Relaxed structures: Im-3m Cr(100) on I-42m Cu2CdSnTe4(001)

9 cells of Cr(100) on 2 of Cu2CdSnTe4(001), with [001] along [110]; the film is strained by −0.7% and −0.7% in the plane and +0.8% along its normal. The learned potential PET-MAD placed the film on the substrate, for up to three pairs of terminations. DFT then relaxed up to 6 Å on each side of the interface, with the rest of the substrate held and the rest of the film rigid, and the same atoms of each slab alone.

The interface (Cd8Cr72Cu16Sn8Te32), relaxed in r2SCAN+rVV10:
136
Lattice="6.2137 6.2137 0 -6.2137 6.2137 0 0 0 48" pbc="T T F"
Te -1.33 1.679 7.161
Te 1.371 4.562 7.161
Cu -3.099 6.241 7.167
Cu 3.115 6.241 7.167
Te -1.33 7.892 7.161
Te 1.371 10.776 7.161
Sn -0.005 6.207 8.941
Cd -3.11 9.309 8.869
Cd 3.104 9.309 8.869
Sn -0.005 12.421 8.941
Te -1.558 4.668 10.677
Te 4.655 4.668 10.677
Te -4.664 7.753 10.678
Te 1.55 7.753 10.678
Cu 0 3.107 12.004
Cu -3.107 6.214 12.004
Cu 3.107 6.214 12.004
Cu 0 9.32 12.004
Te -1.566 1.566 13.338
Te -4.648 4.648 13.338
Te 1.566 4.648 13.338
Te -1.566 7.78 13.338
Cd 0 0 15.092
Sn -3.107 3.107 15.092
Sn 3.107 3.107 15.092
Cd 0 6.214 15.092
Te 1.566 1.566 16.845
Te -1.566 4.648 16.845
Te 4.648 4.648 16.845
Te 1.566 7.78 16.845
Cu 0 3.107 18.179
Cu -3.107 6.214 18.179
Cu 3.107 6.214 18.179
Cu 0 9.32 18.179
Te -1.541 1.541 19.513
Te -4.673 4.673 19.513
Te 1.541 4.673 19.513
Te -1.541 7.755 19.513
Sn 0 0 21.267
Cd -3.107 3.107 21.267
Cd 3.107 3.107 21.267
Sn 0 6.214 21.267
Te 1.541 1.541 23.021
Te -1.541 4.673 23.021
Te 4.673 4.673 23.021
Te 1.541 7.755 23.021
Cu 0 3.107 24.355
Cu -3.107 6.214 24.355
Cu 3.107 6.214 24.355
Cu 0 9.32 24.355
Te -4.086 4.101 25.645
Cd -5.959 5.973 25.635
Te -2.047 8.156 25.706
Te -1.592 1.7 25.788
Te 1.641 4.471 25.824
Cd 0.378 6.881 25.954
Sn -0.875 2.213 28.612
Cu 1.342 3.775 28.556
Te -0.852 5.656 28.632
Te 3.494 5.714 28.612
Sn -2.708 8.373 28.575
Te 1.373 8.366 28.631
Te -4.878 5.827 28.818
Cu -0.74 10.107 29.131
Cr 1.35 1.897 30.447
Cr 1.33 6.004 30.375
Cr -2.773 5.984 30.522
Cr -0.701 7.998 30.501
Cr 3.378 8.076 30.464
Cr -0.738 3.951 30.59
Cr 3.375 3.962 30.588
Cr 5.445 6.044 30.566
Cr 1.374 10.108 30.636
Cr -0.733 1.866 31.991
Cr -2.8 3.926 32.024
Cr 1.336 3.945 31.991
Cr -4.874 6.015 31.986
Cr -0.723 6.005 32.04
Cr 3.394 6.021 32.025
Cr -2.802 8.068 31.982
Cr 1.338 8.055 32.038
Cr -0.732 10.141 31.981
Cr 1.339 1.862 33.478
Cr -0.73 3.928 33.513
Cr 3.408 3.93 33.5
Cr -2.805 6.002 33.497
Cr 1.338 5.999 33.499
Cr 5.481 6.003 33.495
Cr -0.735 8.075 33.496
Cr 3.412 8.075 33.5
Cr 1.337 10.147 33.51
Cr -0.732 1.86 34.978
Cr -2.804 3.931 34.987
Cr 1.339 3.93 34.98
Cr -4.876 6.004 34.971
Cr -0.734 6.002 34.989
Cr 3.41 6.002 34.986
Cr -2.804 8.074 34.975
Cr 1.338 8.073 34.989
Cr -0.734 10.145 34.972
Cr 1.339 1.86 36.458
Cr -0.733 3.931 36.458
Cr 3.41 3.931 36.458
Cr -2.804 6.003 36.458
Cr 1.339 6.003 36.458
Cr 5.481 6.003 36.458
Cr -0.733 8.074 36.458
Cr 3.41 8.074 36.458
Cr 1.339 10.145 36.458
Cr -0.733 1.86 37.945
Cr -2.804 3.931 37.945
Cr 1.339 3.931 37.945
Cr -4.875 6.003 37.945
Cr -0.733 6.003 37.945
Cr 3.41 6.003 37.945
Cr -2.804 8.074 37.945
Cr 1.339 8.074 37.945
Cr -0.733 10.145 37.945
Cr 1.339 1.86 39.432
Cr -0.733 3.931 39.432
Cr 3.41 3.931 39.432
Cr -2.804 6.003 39.432
Cr 1.339 6.003 39.432
Cr 5.481 6.003 39.432
Cr -0.733 8.074 39.432
Cr 3.41 8.074 39.432
Cr 1.339 10.145 39.432
Cr -0.733 1.86 40.92
Cr -2.804 3.931 40.92
Cr 1.339 3.931 40.92
Cr -4.875 6.003 40.92
Cr -0.733 6.003 40.92
Cr 3.41 6.003 40.92
Cr -2.804 8.074 40.92
Cr 1.339 8.074 40.92
Cr -0.733 10.145 40.92

The strained slab of Im-3m Cr(100) alone (Cr72), relaxed in r2SCAN+rVV10:
72
Lattice="6.2137 6.2137 0 -6.2137 6.2137 0 0 0 24" pbc="T T F"
Cr 1.345 1.895 6.809
Cr -0.726 3.966 6.809
Cr 3.416 3.966 6.809
Cr -2.797 6.037 6.809
Cr 1.345 6.037 6.809
Cr 5.488 6.037 6.809
Cr -0.726 8.108 6.809
Cr 3.416 8.108 6.809
Cr 1.345 10.18 6.809
Cr -0.726 1.895 8.275
Cr -2.797 3.966 8.275
Cr 1.345 3.966 8.275
Cr -4.869 6.037 8.275
Cr -0.726 6.037 8.275
Cr 3.416 6.037 8.275
Cr -2.797 8.108 8.275
Cr 1.345 8.108 8.275
Cr -0.726 10.18 8.275
Cr 1.345 1.895 9.775
Cr -0.726 3.966 9.775
Cr 3.416 3.966 9.775
Cr -2.797 6.037 9.775
Cr 1.345 6.037 9.775
Cr 5.488 6.037 9.775
Cr -0.726 8.108 9.775
Cr 3.416 8.108 9.775
Cr 1.345 10.18 9.775
Cr -0.726 1.895 11.261
Cr -2.797 3.966 11.261
Cr 1.345 3.966 11.261
Cr -4.869 6.037 11.261
Cr -0.726 6.037 11.261
Cr 3.416 6.037 11.261
Cr -2.797 8.108 11.261
Cr 1.345 8.108 11.261
Cr -0.726 10.18 11.261
Cr 1.345 1.895 12.744
Cr -0.726 3.966 12.744
Cr 3.416 3.966 12.744
Cr -2.797 6.037 12.744
Cr 1.345 6.037 12.744
Cr 5.488 6.037 12.744
Cr -0.726 8.108 12.744
Cr 3.416 8.108 12.744
Cr 1.345 10.18 12.744
Cr -0.726 1.895 14.231
Cr -2.797 3.966 14.231
Cr 1.345 3.966 14.231
Cr -4.869 6.037 14.231
Cr -0.726 6.037 14.231
Cr 3.416 6.037 14.231
Cr -2.797 8.108 14.231
Cr 1.345 8.108 14.231
Cr -0.726 10.18 14.231
Cr 1.345 1.895 15.718
Cr -0.726 3.966 15.718
Cr 3.416 3.966 15.718
Cr -2.797 6.037 15.718
Cr 1.345 6.037 15.718
Cr 5.488 6.037 15.718
Cr -0.726 8.108 15.718
Cr 3.416 8.108 15.718
Cr 1.345 10.18 15.718
Cr -0.726 1.895 17.206
Cr -2.797 3.966 17.206
Cr 1.345 3.966 17.206
Cr -4.869 6.037 17.206
Cr -0.726 6.037 17.206
Cr 3.416 6.037 17.206
Cr -2.797 8.108 17.206
Cr 1.345 8.108 17.206
Cr -0.726 10.18 17.206
